Relaxed structures from a DFT study of interstitial H at the Σ9 (221)[1-10] symmetric tilt grain boundary in fluorite CoSi2

They can include metastable forms and reference structures, such as a clean host or a free molecule. Learned potentials proposed many of the starting structures, and made any amorphous part.

A periodic cell (Co84HSi168), relaxed in r2SCAN with the first 42 atoms held:
253
Lattice="11.276 0 0 0 11.276 0 0 0 24.9794" pbc="T T T"
Si 0.94 6.16 0.242
Si 4.698 6.16 0.242
Si 8.457 6.16 0.242
Co 2.819 4.987 0.597
Co 6.578 4.987 0.597
Co 10.336 4.987 0.597
Si 0.94 3.656 0.816
Si 4.698 3.656 0.816
Si 8.457 3.656 0.816
Si 2.819 9.243 1.074
Si 6.578 9.243 1.074
Si 10.336 9.243 1.074
Co 0.94 8.095 1.354
Co 4.698 8.095 1.354
Co 8.457 8.095 1.354
Si 2.819 6.859 1.876
Si 6.578 6.859 1.876
Si 10.336 6.859 1.876
Si 0.94 1.265 1.994
Si 4.698 1.265 1.994
Si 8.457 1.265 1.994
Si 0.94 6.903 22.986
Si 4.698 6.903 22.986
Si 8.457 6.903 22.986
Si 2.819 1.221 23.104
Si 6.578 1.221 23.104
Si 10.336 1.221 23.104
Co 0.94 2.457 23.626
Co 4.698 2.457 23.626
Co 8.457 2.457 23.626
Si 2.819 3.605 23.905
Si 6.578 3.605 23.905
Si 10.336 3.605 23.905
Si 0.94 9.294 24.164
Si 4.698 9.294 24.164
Si 8.457 9.294 24.164
Co 2.819 10.625 24.382
Co 6.578 10.625 24.382
Co 10.336 10.625 24.382
Si 0.94 0.522 24.738
Si 4.698 0.522 24.738
Si 8.457 0.522 24.738
Co 2.82 0.002 2.102
Co 6.578 0.002 2.104
Co 10.337 0.002 2.105
Si 2.819 4.381 2.748
Si 6.578 4.382 2.748
Si 10.336 4.382 2.748
Si 0.94 9.982 2.715
Si 4.699 9.982 2.715
Si 8.457 9.982 2.716
Co 0.939 3.135 3.109
Co 4.699 3.135 3.109
Co 8.457 3.134 3.111
Si 2.82 1.871 3.57
Si 6.578 1.87 3.574
Si 10.337 1.87 3.574
Si 0.94 7.495 3.613
Si 4.699 7.495 3.613
Si 8.457 7.497 3.615
Co 2.819 6.262 4.073
Co 6.579 6.263 4.072
Co 10.336 6.263 4.072
Si 2.821 10.658 4.408
Si 6.58 10.659 4.41
Si 10.338 10.659 4.41
Si 0.939 5 4.502
Si 4.7 5 4.502
Si 8.458 5 4.503
Co 0.943 9.407 4.88
Co 4.7 9.407 4.88
Co 8.46 9.41 4.883
Si 0.942 2.522 5.355
Si 4.704 2.522 5.356
Si 8.461 2.521 5.358
Si 2.822 8.147 5.386
Si 6.581 8.148 5.385
Si 10.339 8.148 5.385
Co 2.823 1.256 5.755
Co 6.582 1.255 5.763
Co 10.341 1.255 5.763
Si 0.945 0.001 6.211
Si 4.702 0.001 6.211
Si 8.462 0.001 6.221
Si 2.823 5.624 6.267
Si 6.584 5.627 6.266
Si 10.338 5.627 6.266
Co 0.94 4.372 6.728
Co 4.707 4.372 6.728
Co 8.461 4.372 6.729
Si 2.824 3.111 7.123
Si 6.586 3.104 7.141
Si 10.338 3.104 7.141
Si 0.946 8.754 7.094
Si 4.704 8.753 7.094
Si 8.463 8.758 7.098
Co 2.825 7.491 7.603
Co 6.584 7.495 7.599
Co 10.342 7.495 7.599
Si 2.827 0.632 7.975
Si 6.59 0.629 7.987
Si 10.341 0.629 7.987
Si 0.944 6.245 8.076
Si 4.707 6.245 8.076
Si 8.463 6.245 8.075
Co 0.95 10.643 8.402
Co 4.706 10.643 8.402
Co 8.466 10.645 8.416
Si 0.937 3.759 8.916
Si 4.716 3.759 8.917
Si 8.464 3.757 8.918
Si 2.828 9.408 8.856
Si 6.583 9.41 8.86
Si 10.349 9.41 8.86
Co 2.828 2.504 9.365
Co 6.599 2.482 9.397
Co 10.332 2.483 9.396
Si 0.952 1.251 9.714
Si 4.704 1.251 9.713
Si 8.466 1.224 9.79
Si 2.827 6.923 9.77
Si 6.586 6.919 9.765
Si 10.344 6.919 9.765
Co 0.943 5.627 10.387
Co 4.709 5.626 10.388
Co 8.464 5.627 10.384
Si 2.826 4.371 10.488
Si 6.589 4.359 10.504
Si 10.34 4.359 10.503
Si 8.467 10.03 10.59
Si 0.964 10.051 10.593
Si 4.694 10.051 10.592
Co 2.83 8.816 11.124
Co 6.585 8.812 11.112
Co 10.351 8.812 11.113
Si 0.953 7.667 11.405
Si 4.707 7.667 11.405
Si 8.468 7.664 11.404
Si 6.608 1.948 11.684
Si 10.326 1.948 11.684
Si 2.829 2.013 11.673
Co 0.972 0.671 11.864
Co 4.685 0.672 11.863
Co 8.466 0.551 11.984
Si 6.479 10.719 12.229
Si 10.452 10.719 12.229
Si 2.829 10.756 12.238
Si 2.843 5.122 12.723
Si 6.6 5.124 12.728
Si 10.36 5.124 12.728
Co 0.961 6.3 13.088
Co 4.721 6.301 13.089
Co 8.479 6.298 13.089
H 8.449 10.712 13.108
Si 2.838 7.625 13.302
Si 6.602 7.629 13.302
Si 10.351 7.628 13.302
Si 0.964 2.046 13.547
Si 4.713 2.046 13.546
Si 8.476 2.039 13.583
Co 2.838 3.196 13.849
Co 6.597 3.182 13.83
Co 10.354 3.182 13.83
Si 0.954 4.423 14.362
Si 4.72 4.423 14.362
Si 8.475 4.424 14.361
Si 2.837 10.008 14.471
Si 6.585 10.016 14.503
Si 10.364 10.016 14.502
Co 0.959 0.006 14.565
Co 4.713 0.006 14.563
Co 8.474 0.009 14.664
Si 2.836 1.298 15.196
Si 6.587 1.304 15.212
Si 10.36 1.304 15.212
Si 0.958 6.895 15.239
Si 4.715 6.895 15.24
Si 8.475 6.893 15.243
Co 2.835 8.144 15.6
Co 6.595 8.141 15.602
Co 10.352 8.141 15.602
Si 2.835 3.782 16.105
Si 6.593 3.78 16.1
Si 10.354 3.779 16.1
Si 0.957 9.409 16.059
Si 4.712 9.409 16.06
Si 8.473 9.402 16.087
Co 0.954 5.011 16.562
Co 4.714 5.011 16.562
Co 8.472 5.006 16.562
Si 0.954 0.615 16.895
Si 4.711 0.615 16.895
Si 8.47 0.624 16.939
Si 2.833 6.276 16.991
Si 6.593 6.273 16.993
Si 10.349 6.274 16.993
Co 2.831 1.861 17.365
Co 6.581 1.87 17.378
Co 10.357 1.87 17.379
Si 2.83 8.75 17.847
Si 0.956 3.128 17.88
Si 4.705 3.128 17.88
Si 8.468 3.125 17.88
Si 6.589 8.752 17.85
Si 10.348 8.752 17.85
Co 0.951 10.02 18.247
Co 4.707 10.02 18.247
Co 8.467 10.016 18.269
Si 2.828 11.274 18.713
Si 6.585 11.274 18.714
Si 10.347 11.273 18.714
Si 0.949 5.643 18.757
Si 4.708 5.644 18.757
Si 8.466 5.642 18.757
Co 2.828 6.898 19.215
Co 6.586 6.896 19.217
Co 10.345 6.896 19.217
Si 2.826 2.512 19.586
Si 6.582 2.516 19.594
Si 10.345 2.516 19.594
Si 0.947 8.166 19.622
Si 4.705 8.165 19.622
Si 8.464 8.161 19.629
Co 0.948 3.775 20.096
Co 4.702 3.775 20.096
Co 8.463 3.773 20.096
Si 0.945 10.641 20.474
Si 4.702 10.641 20.474
Si 8.461 10.642 20.486
Si 2.824 5.027 20.569
Si 6.582 5.024 20.568
Si 10.342 5.024 20.568
Co 2.822 0.629 20.906
Co 6.58 0.63 20.908
Co 10.341 0.629 20.908
Si 0.943 1.861 21.365
Si 4.699 1.861 21.365
Si 8.46 1.86 21.365
Si 2.822 7.51 21.404
Si 6.581 7.509 21.405
Si 10.339 7.509 21.405
Co 0.942 8.774 21.868
Co 4.7 8.774 21.868
Co 8.459 8.774 21.873
Si 2.82 10.022 22.231
Si 6.578 10.021 22.232
Si 10.338 10.021 22.233
Si 0.943 4.345 22.263
Si 4.7 4.345 22.263
Si 8.459 4.345 22.263
Co 2.82 5.641 22.876
Co 6.579 5.64 22.875
Co 10.338 5.64 22.875

A periodic cell (Co84HSi168), relaxed in r2SCAN with the first 42 atoms held:
253
Lattice="11.276 0 0 0 11.276 0 0 0 24.9794" pbc="T T T"
Si 0.94 6.16 0.242
Si 4.698 6.16 0.242
Si 8.457 6.16 0.242
Co 2.819 4.987 0.597
Co 6.578 4.987 0.597
Co 10.336 4.987 0.597
Si 0.94 3.656 0.816
Si 4.698 3.656 0.816
Si 8.457 3.656 0.816
Si 2.819 9.243 1.074
Si 6.578 9.243 1.074
Si 10.336 9.243 1.074
Co 0.94 8.095 1.354
Co 4.698 8.095 1.354
Co 8.457 8.095 1.354
Si 2.819 6.859 1.876
Si 6.578 6.859 1.876
Si 10.336 6.859 1.876
Si 0.94 1.265 1.994
Si 4.698 1.265 1.994
Si 8.457 1.265 1.994
Si 0.94 6.903 22.986
Si 4.698 6.903 22.986
Si 8.457 6.903 22.986
Si 2.819 1.221 23.104
Si 6.578 1.221 23.104
Si 10.336 1.221 23.104
Co 0.94 2.457 23.626
Co 4.698 2.457 23.626
Co 8.457 2.457 23.626
Si 2.819 3.605 23.905
Si 6.578 3.605 23.905
Si 10.336 3.605 23.905
Si 0.94 9.294 24.164
Si 4.698 9.294 24.164
Si 8.457 9.294 24.164
Co 2.819 10.625 24.382
Co 6.578 10.625 24.382
Co 10.336 10.625 24.382
Si 0.94 0.522 24.738
Si 4.698 0.522 24.738
Si 8.457 0.522 24.738
Co 2.82 0.002 2.103
Co 6.578 0.003 2.103
Co 10.337 0.003 2.103
Si 2.819 4.382 2.748
Si 6.578 4.383 2.748
Si 10.336 4.383 2.748
Si 0.94 9.983 2.715
Si 4.699 9.983 2.715
Si 8.457 9.983 2.714
Co 0.94 3.135 3.109
Co 4.699 3.135 3.109
Co 8.457 3.135 3.111
Si 2.82 1.871 3.573
Si 6.579 1.871 3.573
Si 10.337 1.871 3.573
Si 0.94 7.499 3.615
Si 4.699 7.499 3.615
Si 8.457 7.498 3.614
Co 2.819 6.265 4.071
Co 6.579 6.266 4.072
Co 10.336 6.266 4.072
Si 2.821 10.662 4.41
Si 6.58 10.662 4.409
Si 10.339 10.662 4.409
Si 0.94 5.002 4.497
Si 4.699 5.002 4.497
Si 8.458 5.001 4.502
Co 0.942 9.413 4.881
Co 4.702 9.413 4.881
Co 8.46 9.412 4.88
Si 0.943 2.523 5.355
Si 4.703 2.523 5.355
Si 8.461 2.523 5.357
Si 2.822 8.154 5.38
Si 6.582 8.152 5.383
Si 10.339 8.152 5.383
Co 2.824 1.257 5.761
Co 6.582 1.257 5.762
Co 10.341 1.257 5.762
Si 0.945 0.003 6.22
Si 4.703 0.003 6.22
Si 8.462 0.003 6.216
Si 2.824 5.631 6.265
Si 6.585 5.631 6.266
Si 10.339 5.631 6.266
Co 0.943 4.377 6.72
Co 4.705 4.378 6.72
Co 8.462 4.375 6.728
Si 2.825 3.112 7.125
Si 6.584 3.109 7.131
Si 10.341 3.109 7.131
Si 0.944 8.764 7.096
Si 4.707 8.764 7.096
Si 8.464 8.763 7.095
Co 2.826 7.506 7.591
Co 6.588 7.503 7.598
Co 10.34 7.502 7.598
Si 2.828 0.637 7.987
Si 6.587 0.632 7.985
Si 10.345 0.632 7.986
Si 8.465 6.249 8.073
Si 0.944 6.255 8.062
Si 4.709 6.255 8.063
Co 0.951 10.649 8.417
Co 4.707 10.649 8.417
Co 8.467 10.646 8.41
Si 0.939 3.759 8.905
Si 4.716 3.758 8.905
Si 8.466 3.76 8.918
Si 2.829 9.417 8.866
Si 6.588 9.414 8.866
Si 10.346 9.414 8.866
Co 2.829 2.512 9.383
Co 6.584 2.495 9.383
Co 10.35 2.494 9.383
Si 0.947 1.247 9.749
Si 4.712 1.247 9.748
Si 8.467 1.25 9.736
Si 2.828 6.936 9.75
Si 6.593 6.926 9.763
Si 10.34 6.926 9.763
Si 2.828 4.441 10.413
Co 0.94 5.64 10.365
Co 4.714 5.64 10.365
Co 8.465 5.629 10.386
Si 6.586 4.368 10.498
Si 10.346 4.367 10.498
Si 0.949 10.036 10.609
Si 4.712 10.037 10.609
Si 8.469 10.049 10.606
Co 2.832 8.796 11.117
Co 6.596 8.811 11.123
Co 10.343 8.81 11.123
Si 0.944 7.665 11.407
Si 4.719 7.665 11.407
Si 8.469 7.664 11.411
Si 2.829 1.813 11.576
Si 6.578 1.967 11.677
Si 10.358 1.966 11.678
Co 0.947 0.613 11.908
Co 4.712 0.614 11.907
Co 8.468 0.65 11.885
Si 6.608 10.733 12.249
Si 10.328 10.733 12.249
H 2.826 3.462 12.281
Si 2.831 10.691 12.268
Si 6.606 5.111 12.73
Si 10.351 5.111 12.73
Si 2.841 5.185 12.725
Co 0.956 6.29 13.087
Co 4.722 6.29 13.088
Co 8.477 6.292 13.092
Si 6.596 7.625 13.301
Si 10.353 7.624 13.301
Si 2.837 7.651 13.305
Si 0.94 2.004 13.577
Si 4.733 2.005 13.576
Si 8.475 2.03 13.56
Co 2.836 3.174 13.814
Co 6.596 3.177 13.847
Co 10.352 3.177 13.847
Si 0.951 4.414 14.364
Si 4.719 4.414 14.364
Si 8.473 4.414 14.365
Si 2.835 10.02 14.515
Si 6.59 10.008 14.49
Si 10.355 10.008 14.49
Co 0.953 11.27 14.627
Co 4.715 11.27 14.625
Co 8.472 11.269 14.586
Si 2.834 1.295 15.209
Si 6.597 1.289 15.213
Si 10.346 1.289 15.213
Si 0.956 6.891 15.239
Si 4.714 6.891 15.239
Si 8.473 6.889 15.242
Co 2.834 8.135 15.605
Co 6.593 8.135 15.602
Co 10.351 8.135 15.602
Si 2.833 3.777 16.097
Si 6.593 3.775 16.107
Si 10.35 3.775 16.106
Si 0.951 9.398 16.077
Si 4.715 9.398 16.076
Si 8.471 9.402 16.064
Co 0.955 5.005 16.558
Co 4.71 5.005 16.558
Co 8.471 5.006 16.564
Si 0.951 0.614 16.915
Si 4.711 0.613 16.915
Si 8.469 0.61 16.903
Si 2.832 6.27 16.996
Si 6.589 6.269 16.994
Si 10.35 6.269 16.994
Co 2.83 1.869 17.375
Co 6.591 1.863 17.378
Co 10.345 1.863 17.378
Si 6.588 8.747 17.848
Si 10.347 8.747 17.848
Si 0.948 3.124 17.881
Si 4.71 3.124 17.881
Si 8.467 3.124 17.883
Si 2.829 8.748 17.851
Co 0.948 10.014 18.261
Co 4.708 10.014 18.261
Co 8.466 10.014 18.252
Si 2.827 11.272 18.712
Si 6.586 11.269 18.715
Si 10.344 11.269 18.715
Si 0.949 5.639 18.754
Si 4.706 5.639 18.754
Si 8.466 5.641 18.759
Co 2.827 6.894 19.219
Co 6.585 6.894 19.217
Co 10.345 6.894 19.217
Si 2.825 2.514 19.592
Si 6.584 2.514 19.594
Si 10.342 2.514 19.594
Si 0.946 8.16 19.628
Si 4.705 8.16 19.628
Si 8.463 8.161 19.624
Co 0.945 3.773 20.096
Co 4.704 3.773 20.096
Co 8.463 3.774 20.098
Si 0.944 10.64 20.481
Si 4.702 10.64 20.481
Si 8.461 10.639 20.477
Si 2.823 5.023 20.569
Si 6.582 5.023 20.569
Si 10.341 5.024 20.569
Co 2.822 0.629 20.907
Co 6.581 0.628 20.908
Co 10.339 0.628 20.908
Si 0.942 1.86 21.365
Si 4.701 1.86 21.365
Si 8.459 1.86 21.366
Si 2.822 7.508 21.406
Si 6.58 7.508 21.405
Si 10.339 7.508 21.405
Co 0.942 8.774 21.872
Co 4.7 8.774 21.872
Co 8.459 8.773 21.869
Si 2.82 10.021 22.232
Si 6.579 10.02 22.233
Si 10.337 10.02 22.233
Si 0.942 4.345 22.263
Si 4.7 4.345 22.263
Si 8.459 4.345 22.264
Co 2.82 5.64 22.877
Co 6.579 5.64 22.876
Co 10.338 5.64 22.876

A periodic cell (Co84HSi168), relaxed in r2SCAN with the first 42 atoms held:
253
Lattice="11.276 0 0 0 11.276 0 0 0 24.9794" pbc="T T T"
Si 0.94 6.16 0.242
Si 4.698 6.16 0.242
Si 8.457 6.16 0.242
Co 2.819 4.987 0.597
Co 6.578 4.987 0.597
Co 10.336 4.987 0.597
Si 0.94 3.656 0.816
Si 4.698 3.656 0.816
Si 8.457 3.656 0.816
Si 2.819 9.243 1.074
Si 6.578 9.243 1.074
Si 10.336 9.243 1.074
Co 0.94 8.095 1.354
Co 4.698 8.095 1.354
Co 8.457 8.095 1.354
Si 2.819 6.859 1.876
Si 6.578 6.859 1.876
Si 10.336 6.859 1.876
Si 0.94 1.265 1.994
Si 4.698 1.265 1.994
Si 8.457 1.265 1.994
Si 0.94 6.903 22.986
Si 4.698 6.903 22.986
Si 8.457 6.903 22.986
Si 2.819 1.221 23.104
Si 6.578 1.221 23.104
Si 10.336 1.221 23.104
Co 0.94 2.457 23.626
Co 4.698 2.457 23.626
Co 8.457 2.457 23.626
Si 2.819 3.605 23.905
Si 6.578 3.605 23.905
Si 10.336 3.605 23.905
Si 0.94 9.294 24.164
Si 4.698 9.294 24.164
Si 8.457 9.294 24.164
Co 2.819 10.625 24.382
Co 6.578 10.625 24.382
Co 10.336 10.625 24.382
Si 0.94 0.522 24.738
Si 4.698 0.522 24.738
Si 8.457 0.522 24.738
Co 2.82 0.002 2.102
Co 6.578 0.002 2.106
Co 10.337 0.002 2.101
Si 2.819 4.383 2.749
Si 6.578 4.384 2.748
Si 10.336 4.383 2.749
Si 0.94 9.983 2.713
Si 4.699 9.983 2.716
Si 8.458 9.983 2.716
Co 0.94 3.136 3.11
Co 4.7 3.136 3.109
Co 8.457 3.136 3.109
Si 2.821 1.871 3.571
Si 6.579 1.871 3.575
Si 10.337 1.871 3.571
Si 0.94 7.496 3.613
Si 4.698 7.499 3.614
Si 8.458 7.499 3.615
Co 2.82 6.266 4.073
Co 6.578 6.268 4.072
Co 10.337 6.266 4.072
Si 2.821 10.66 4.409
Si 6.581 10.661 4.412
Si 10.34 10.66 4.408
Si 0.941 5.003 4.5
Si 4.7 5.004 4.498
Si 8.457 5.004 4.498
Co 0.943 9.408 4.876
Co 4.701 9.412 4.883
Co 8.461 9.412 4.883
Si 0.945 2.525 5.356
Si 4.704 2.525 5.356
Si 8.461 2.525 5.356
Si 2.823 8.151 5.388
Si 6.581 8.153 5.386
Si 10.34 8.151 5.387
Co 2.825 1.257 5.758
Co 6.583 1.258 5.765
Co 10.341 1.257 5.758
Si 0.946 0 6.21
Si 4.706 0.002 6.22
Si 8.461 0.003 6.22
Si 2.825 5.636 6.268
Si 6.583 5.637 6.266
Si 10.342 5.636 6.268
Co 0.946 4.381 6.727
Co 4.706 4.382 6.722
Co 8.461 4.382 6.721
Si 2.829 3.115 7.122
Si 6.584 3.113 7.131
Si 10.34 3.115 7.122
Si 0.947 8.759 7.092
Si 4.705 8.762 7.099
Si 8.465 8.762 7.099
Co 2.826 7.503 7.606
Co 6.585 7.505 7.601
Co 10.345 7.503 7.606
Si 2.84 0.63 7.976
Si 6.588 0.635 7.99
Si 10.335 0.63 7.976
Si 0.948 6.254 8.081
Si 4.707 6.256 8.073
Si 8.465 6.256 8.074
Co 0.95 10.637 8.4
Co 4.711 10.644 8.418
Co 8.466 10.644 8.418
Si 0.949 3.768 8.913
Si 4.715 3.773 8.91
Si 8.459 3.773 8.909
Si 2.829 9.417 8.873
Si 6.589 9.412 8.877
Si 10.348 9.417 8.873
Co 2.842 2.502 9.366
Co 6.588 2.504 9.384
Co 10.333 2.502 9.365
Si 0.95 1.249 9.638
Si 4.716 1.248 9.743
Si 8.46 1.248 9.743
Si 2.825 6.947 9.778
Si 6.588 6.934 9.77
Si 10.351 6.947 9.778
Co 0.949 5.634 10.39
Co 4.705 5.647 10.376
Co 8.468 5.647 10.376
Si 2.834 4.38 10.48
Si 6.587 4.382 10.495
Si 10.34 4.38 10.48
Si 0.952 10.104 10.62
Si 4.713 10.055 10.616
Si 8.467 10.056 10.616
Co 6.591 8.81 11.138
Co 2.818 8.852 11.143
Co 10.363 8.852 11.143
Si 0.953 7.681 11.418
Si 4.696 7.677 11.418
Si 8.486 7.677 11.419
Si 2.938 2.03 11.681
Si 6.589 1.976 11.681
Si 10.241 2.029 11.679
H 0.952 2.276 11.665
Co 4.718 0.64 11.904
Co 8.46 0.64 11.904
Co 0.951 0.813 11.856
Si 2.792 10.797 12.245
Si 10.386 10.797 12.245
Si 6.589 10.74 12.258
Si 2.837 5.101 12.728
Si 6.599 5.11 12.734
Si 10.361 5.101 12.728
Co 0.96 6.286 13.082
Co 4.715 6.283 13.083
Co 8.481 6.282 13.083
Si 2.838 7.612 13.305
Si 6.596 7.611 13.305
Si 10.353 7.612 13.305
Si 4.723 2.022 13.586
Si 8.468 2.022 13.586
Si 0.958 2.038 13.682
Co 2.846 3.179 13.87
Co 6.595 3.177 13.851
Co 10.345 3.179 13.87
Si 0.957 4.424 14.368
Si 4.72 4.417 14.371
Si 8.469 4.417 14.371
Si 2.841 10.001 14.464
Si 6.595 10.003 14.492
Si 10.348 10.001 14.464
Co 0.956 11.264 14.567
Co 4.718 11.266 14.609
Co 8.47 11.266 14.609
Si 2.85 1.278 15.219
Si 6.593 1.288 15.218
Si 10.337 1.278 15.219
Si 0.957 6.89 15.236
Si 4.714 6.887 15.235
Si 8.475 6.887 15.235
Co 2.835 8.139 15.596
Co 6.593 8.13 15.601
Co 10.352 8.139 15.596
Si 2.836 3.779 16.121
Si 6.593 3.775 16.112
Si 10.35 3.779 16.122
Si 0.954 9.403 16.056
Si 4.713 9.398 16.069
Si 8.471 9.398 16.069
Co 0.954 5.011 16.567
Co 4.714 5.009 16.569
Co 8.47 5.009 16.569
Si 0.953 0.607 16.899
Si 4.714 0.608 16.914
Si 8.467 0.608 16.914
Si 2.833 6.274 16.993
Si 6.591 6.27 16.997
Si 10.348 6.274 16.993
Co 2.829 1.857 17.38
Co 6.589 1.862 17.382
Co 10.349 1.857 17.38
Si 2.83 8.746 17.844
Si 6.588 8.746 17.847
Si 10.347 8.747 17.844
Si 0.95 3.121 17.88
Si 4.708 3.121 17.882
Si 8.468 3.121 17.882
Co 0.949 10.014 18.247
Co 4.707 10.011 18.257
Co 8.467 10.011 18.257
Si 2.828 11.265 18.716
Si 6.586 11.266 18.716
Si 10.345 11.265 18.716
Si 0.949 5.642 18.761
Si 4.707 5.641 18.762
Si 8.466 5.641 18.762
Co 2.827 6.896 19.217
Co 6.586 6.895 19.22
Co 10.345 6.895 19.217
Si 2.825 2.512 19.594
Si 6.584 2.513 19.596
Si 10.343 2.512 19.594
Si 0.947 8.163 19.623
Si 4.705 8.16 19.626
Si 8.464 8.16 19.626
Co 0.945 3.773 20.096
Co 4.703 3.772 20.097
Co 8.463 3.772 20.097
Si 0.944 10.638 20.474
Si 4.702 10.639 20.479
Si 8.461 10.639 20.479
Si 2.823 5.023 20.569
Si 6.582 5.022 20.57
Si 10.341 5.024 20.569
Co 2.821 0.626 20.908
Co 6.581 0.626 20.909
Co 10.34 0.626 20.908
Si 0.942 1.859 21.365
Si 4.7 1.858 21.366
Si 8.46 1.858 21.366
Si 2.822 7.508 21.405
Si 6.581 7.508 21.407
Si 10.339 7.508 21.405
Co 0.942 8.773 21.869
Co 4.7 8.773 21.871
Co 8.459 8.773 21.871
Si 2.82 10.02 22.233
Si 6.579 10.02 22.234
Si 10.338 10.02 22.233
Si 0.942 4.345 22.263
Si 4.7 4.345 22.264
Si 8.459 4.345 22.264
Co 2.82 5.64 22.875
Co 6.579 5.64 22.876
Co 10.337 5.64 22.875
